Relaxed structures: I4/mmm In(101) on P-62m Pd2Si(0001)

4 cells of In(101) on 1 of Pd2Si(0001), with [1-1-1] along [11-20]; the film is strained by −2.2% and −2.9% in the plane and +4.2% along its normal. The learned potential PET-MAD placed the film on the substrate, for up to three pairs of terminations. DFT then relaxed up to 6 Å on each side of the interface, with the rest of the substrate held and the rest of the film rigid, and the same atoms of each slab alone.

The interface (In20Pd24Si12), relaxed in r2SCAN+rVV10:
56
Lattice="6.4656 0 0 -3.2328 5.5994 0 0 0 40.32" pbc="T T F"
Pd 0.886 1.543 7.409
Pd -2.342 4.059 7.408
Pd 1.451 5.595 7.409
Si 3.231 1.868 7.679
Si -0.002 3.733 7.704
Si 0 0 9.032
Pd 2.513 0.008 9.139
Pd 5.2 2.173 9.138
Pd 1.981 3.42 9.14
Pd 4.761 0 10.857
Pd 0.851 1.479 10.856
Si 3.231 1.868 10.929
Si 0.001 3.735 10.923
Pd -2.378 4.123 10.856
Si 0 0 12.596
Pd 2.544 0 12.596
Pd -1.272 2.203 12.596
Pd 1.961 3.396 12.596
Pd 4.753 0 14.341
Pd 0.856 1.483 14.341
Si 3.233 1.867 14.341
Si 0 3.733 14.341
Pd -2.377 4.116 14.341
Pd -1.254 2.218 16.074
Pd 1.935 3.403 16.075
Pd -0.687 5.576 16.076
Si 3.23 5.598 16.079
Pd 4.753 0.041 17.812
Pd 0.889 1.459 17.813
Si -0.006 3.729 17.782
Pd 4.048 4.095 17.813
Si 3.231 1.864 17.867
Pd -1.144 2.26 19.543
Pd 1.837 3.481 19.539
Pd -0.705 5.457 19.533
Si 3.229 5.599 19.582
In 3.233 1.867 21.313
In 0.323 1.891 21.783
In -1.736 4.363 21.771
In 1.427 4.929 21.78
In 3.245 1.855 24.4
In -0.012 1.835 24.723
In 1.629 4.624 24.717
In -1.598 4.658 24.724
In 1.669 0.907 27.456
In 4.902 0.907 27.456
In 0.053 3.707 27.456
In 3.286 3.707 27.456
In -1.541 2.78 30.224
In 1.692 2.78 30.224
In -3.158 5.58 30.224
In 0.075 5.58 30.224
In 0.096 1.862 33.001
In 3.329 1.862 33.001
In -1.521 4.662 33.001
In 1.712 4.662 33.001

The strained slab of I4/mmm In(101) alone (In20), relaxed in r2SCAN+rVV10:
20
Lattice="6.4656 0 0 -3.2328 5.5994 0 0 0 25.6" pbc="T T F"
In 3.201 0.006 7.256
In 6.434 0.006 7.256
In 1.585 2.806 7.256
In 4.817 2.806 7.256
In -0.015 1.88 10.035
In 3.218 1.88 10.035
In -1.632 4.68 10.035
In 1.601 4.68 10.035
In 1.621 0.959 12.799
In 4.854 0.959 12.799
In 0.004 3.758 12.799
In 3.237 3.758 12.799
In 0.027 0.032 15.567
In 3.26 0.032 15.567
In -1.59 2.832 15.567
In 1.643 2.832 15.567
In 0.047 1.914 18.344
In 3.28 1.914 18.344
In -1.569 4.714 18.344
In 1.664 4.714 18.344

The interface (In20Pd24Si12), relaxed in r2SCAN+rVV10:
56
Lattice="6.4656 0 0 -3.2328 5.5994 0 0 0 40.32" pbc="T T F"
Si 0 0.002 7.279
Pd 2.461 0 7.405
Pd 5.233 2.133 7.406
Pd 2.002 3.471 7.407
Si 3.232 1.868 8.863
Si 0 3.735 8.867
Pd 4.737 0.002 9.057
Pd 0.864 1.499 9.055
Pd -2.368 4.103 9.056
Si 0 0 10.771
Pd 2.554 0 10.785
Pd 5.186 2.211 10.786
Pd 1.955 3.389 10.786
Pd 4.753 0 12.494
Pd 0.856 1.483 12.494
Si 3.233 1.867 12.494
Si 0 3.733 12.494
Pd -2.377 4.116 12.494
Si 0 0 14.24
Pd 2.544 0 14.24
Pd -1.272 2.203 14.24
Pd 1.961 3.396 14.24
Si 3.24 1.872 15.892
Si 0.007 3.73 15.889
Pd 0.859 1.479 15.988
Pd -2.368 4.128 15.99
Pd 1.526 5.597 15.995
Pd -1.25 2.193 17.725
Pd 1.999 3.398 17.725
Si 0.014 0.005 17.789
Pd 2.532 0.024 17.751
Si 3.266 1.829 19.215
Si 0.029 3.784 19.178
Pd 4.104 4.086 19.545
Pd 0.866 1.533 19.553
Pd 1.571 5.598 19.602
In -1.149 2.518 21.527
In 2.065 3.131 21.505
In 0.547 0.011 21.823
In 3.52 0.032 22.032
In -1.09 2.825 24.544
In 2.123 2.822 24.527
In 0.493 0.012 24.764
In 3.766 0.052 24.96
In 0.637 1.832 27.523
In 3.87 1.832 27.523
In -0.979 4.631 27.523
In 2.253 4.631 27.523
In 2.276 0.905 30.291
In 5.508 0.905 30.291
In 0.659 3.705 30.291
In 3.892 3.705 30.291
In -0.936 2.787 33.068
In 2.296 2.787 33.068
In -2.553 5.587 33.068
In 0.68 5.587 33.068
